Relaxed point defects in Sr2GaPbN (P21/m)

Each is one defect in a periodic cell, named by the atoms that it adds and removes. Nearby atoms may have rearranged, and its site needn't be the most stable one. Unless it was free, the lattice is the bulk crystal's, which may come from another functional.

One N vacancy (Ga12N11Pb12Sr24), relaxed in r2SCAN+rVV10:
59
Lattice="-4.0761 0 -8.5336 0 -12.7952 0 -10.1181 -25.5903 8.4364" pbc="T T T"
N -6.306 -15.968 -5.703
N -6.296 -11.729 -5.702
N -6.306 -7.49 -5.703
Sr -4.093 -15.982 -4.551
Sr -4.093 -7.476 -4.551
Sr -4.062 -11.729 -4.536
Sr -7.063 -18.126 -4.045
Sr -7.066 -13.85 -4.026
Sr -7.066 -9.608 -4.026
N -4.868 -18.126 -2.877
N -4.862 -13.856 -2.865
N -4.862 -9.602 -2.865
Ga -10.205 -26.665 -2.326
Ga -10.205 -22.383 -2.326
Ga -10.211 -18.126 -2.337
Ga -3.096 -13.86 -2.25
Ga -3.096 -9.598 -2.25
Ga -3.101 -5.331 -2.269
Pb -8.695 -20.234 -1.812
Pb -8.695 -16.019 -1.812
Pb -8.722 -24.524 -1.699
Pb -1.577 -11.729 -1.701
Pb -1.628 -7.449 -1.619
Pb -1.628 -3.213 -1.619
Sr -12.39 -33.037 -1.17
Sr -12.39 -28.806 -1.17
Sr -12.379 -24.524 -1.173
Sr -5.293 -20.255 -1.152
Sr -5.293 -15.998 -1.152
Sr -5.307 -11.729 -1.146
Sr -8.898 -26.9 0.932
Sr -8.898 -22.148 0.932
Sr -8.932 -18.126 1.06
Sr -1.757 -13.848 1.125
Sr -1.757 -9.61 1.125
Sr -1.819 -5.331 1.121
Pb -12.456 -35.314 1.648
Pb -12.638 -30.922 1.591
Pb -12.456 -26.529 1.648
Pb -5.492 -18.126 1.638
Pb -5.516 -22.404 1.655
Pb -5.516 -13.848 1.655
Ga -11.144 -33.045 2.179
Ga -11.144 -28.798 2.179
Ga -4.002 -20.273 2.226
Ga -4.002 -15.98 2.226
Ga -3.99 -11.729 2.219
Ga -10.681 -24.524 2.298
N -9.352 -28.842 2.771
N -9.352 -20.206 2.771
Sr -7.129 -28.799 3.927
Sr -7.129 -20.25 3.927
Sr -7.084 -24.524 4.001
Sr -10.161 -35.006 4.546
Sr -10.117 -30.922 4.458
Sr -10.161 -26.837 4.546
N -7.912 -30.922 5.624
N -7.894 -26.648 5.571
N -7.894 -22.401 5.571
